Relaxed crystal structures

CdAuO2 (P-1), relaxed in HSE06:
{"group": "P-1", "cell": {"a": 4.09, "b": 5.483, "c": 6.023, "alpha": 64.66, "beta": 72.73, "gamma": 86.75}, "sites": [["Cd", "2i", 0.2226, 0.7321, 0.5223], ["Au", "1a", 0, 0, 0], ["Au", "1e", 0.5, 0.5, 0], ["O", "2i", 0.1751, 0.1634, 0.1873], ["O", "2i", 0.2197, 0.2797, 0.6444]]}

AgCdO2 (P-1), relaxed in HSE06:
{"group": "P-1", "cell": {"a": 3.979, "b": 5.579, "c": 6.03, "alpha": 66.07, "beta": 71.3, "gamma": 85.67}, "sites": [["Cd", "2i", 0.2212, 0.7408, 0.5082], ["Ag", "1a", 0, 0, 0], ["Ag", "1e", 0.5, 0.5, 0], ["O", "2i", 0.172, 0.1535, 0.1942], ["O", "2i", 0.2095, 0.2939, 0.6614]]}
